Relaxed surfaces of YHg2Te (Cmcm)

Miller indices refer to the conventional cell with roughly a = 4.3 Å, b = 21.9 Å, c = 4.3 Å. A slab's termination, or an adsorbate's site, needn't be the most stable one. Unless it was free, the lattice is the bulk crystal's, which may come from another functional.

A (010) slab (4 Hg, 2 Te and 2 Y atoms), relaxed in r2SCAN+rVV10:
8
Lattice="4.2773 0 0 0 4.3016 0 0 0 24.1324" pbc="T T F"
Hg 1.069 0 7.704
Hg 3.208 2.151 7.704
Y 3.208 0 10.072
Te 1.069 2.151 10.847
Te 3.208 0 13.285
Y 1.069 2.151 14.06
Hg 1.069 0 16.428
Hg 3.208 2.151 16.428

A (131) slab (16 Hg, 8 Te and 8 Y atoms), relaxed in r2SCAN+rVV10:
32
Lattice="6.0663 0 0 1.4908 12.1525 0 0 0 25.2266" pbc="T T F"
Te 2.281 3.769 7.767
Y 5.3 3.172 8.032
Hg 3.842 0.169 8.212
Hg 0.746 0.3 8.202
Hg 6.784 9.541 8.407
Hg 3.773 9.583 8.417
Te 5.335 6.17 8.684
Y 2.304 6.679 9.218
Y 2.328 1.93 10.429
Te 5.355 2.625 10.882
Hg 2.324 11.291 11.118
Hg 5.333 11.265 11.102
Hg 3.829 8.508 11.316
Hg 6.86 8.53 11.322
Te 2.316 4.902 11.67
Y 5.352 5.703 11.802
Y 5.324 0.772 13.425
Te 2.294 1.573 13.556
Hg 2.272 10.119 13.911
Hg 5.306 10.097 13.905
Hg 3.776 7.337 14.109
Hg 6.834 7.362 14.125
Te 5.321 3.85 14.344
Y 2.282 4.544 14.797
Y 3.797 11.949 16.009
Te 5.341 0.305 16.542
Hg 2.328 9.044 16.81
Hg 5.383 9.086 16.819
Hg 3.863 6.175 17.024
Hg 6.834 6.305 17.015
Y 5.376 3.302 17.195
Te 2.329 2.706 17.46

A (111) slab (16 Hg, 8 Te and 8 Y atoms), relaxed in r2SCAN+rVV10 with the first 12 atoms held:
32
Lattice="6.0663 0 0 -1.5252 11.3703 0 0 0 27.3302" pbc="T T F"
Te -0.72 5.881 11.739
Y 2.314 6.645 11.841
Hg 0.806 0.141 12.496
Hg 3.839 0.095 12.49
Hg 0.806 8.848 13.668
Hg 3.839 8.802 13.662
Y 2.331 2.298 14.317
Te 5.364 3.062 14.42
Te 2.331 5.476 14.745
Y -0.702 6.24 14.847
Hg -0.702 11.061 15.496
Hg 2.331 11.107 15.502
Hg -0.336 9.563 7.586
Te 5.346 3.792 8.19
Y 2.315 3.367 8.603
Te 2.316 6.455 8.58
Y -0.721 6.836 8.966
Hg 0.783 0.573 9.373
Hg 3.748 0.559 9.439
Hg 3.833 9.317 10.532
Hg 0.806 9.224 10.624
Y 5.342 2.693 11.253
Te 2.313 3.507 11.506
Hg 0.784 8.423 16.674
Hg 3.796 8.419 16.699
Y 5.358 2.025 17.219
Te 2.315 2.587 17.542
Y 2.298 5.677 17.674
Te 5.336 5.127 17.925
Hg -0.57 10.717 18.527
Hg 2.397 10.879 18.611
Hg 1.94 8.054 19.639

A (151) slab (20 Hg, 10 Te and 10 Y atoms), relaxed in r2SCAN+rVV10:
40
Lattice="6.0663 0 0 -1.5595 13.5824 0 0 0 27.7801" pbc="T T F"
Hg -0.838 13.451 7.823
Hg 2.279 13.493 7.786
Te 2.296 3.279 8.023
Y 5.33 2.784 8.184
Te 5.333 5.493 9.463
Hg 3.735 8.788 9.789
Hg 0.702 8.765 9.871
Y 2.298 5.835 10.053
Hg -0.779 11.465 10.144
Hg 2.242 11.607 10.19
Y 2.275 0.9 10.336
Te 5.318 1.52 10.806
Te 2.3 3.56 12.054
Y 5.336 4.296 12.439
Hg 0.809 7.133 12.526
Hg 3.843 7.149 12.465
Hg -0.733 9.897 12.752
Hg 2.325 9.876 12.795
Y 3.797 12.719 12.788
Te 0.758 13.419 13.245
Te 5.343 1.893 14.535
Y 2.304 2.592 14.993
Hg 0.767 5.414 15.028
Hg 3.776 5.435 14.986
Hg -0.775 8.179 15.254
Hg 2.257 8.163 15.315
Y 0.764 11.015 15.341
Te 3.8 11.752 15.726
Te 2.342 0.209 16.974
Y 5.385 0.829 17.444
Hg 3.859 3.705 17.59
Hg 0.813 3.846 17.636
Y 3.803 9.476 17.727
Hg -0.667 6.547 17.909
Hg 2.365 6.524 17.991
Te 0.768 9.819 18.317
Y 0.77 12.528 19.596
Te 3.805 12.032 19.757
Hg 3.822 1.818 19.994
Hg 0.872 1.861 19.957
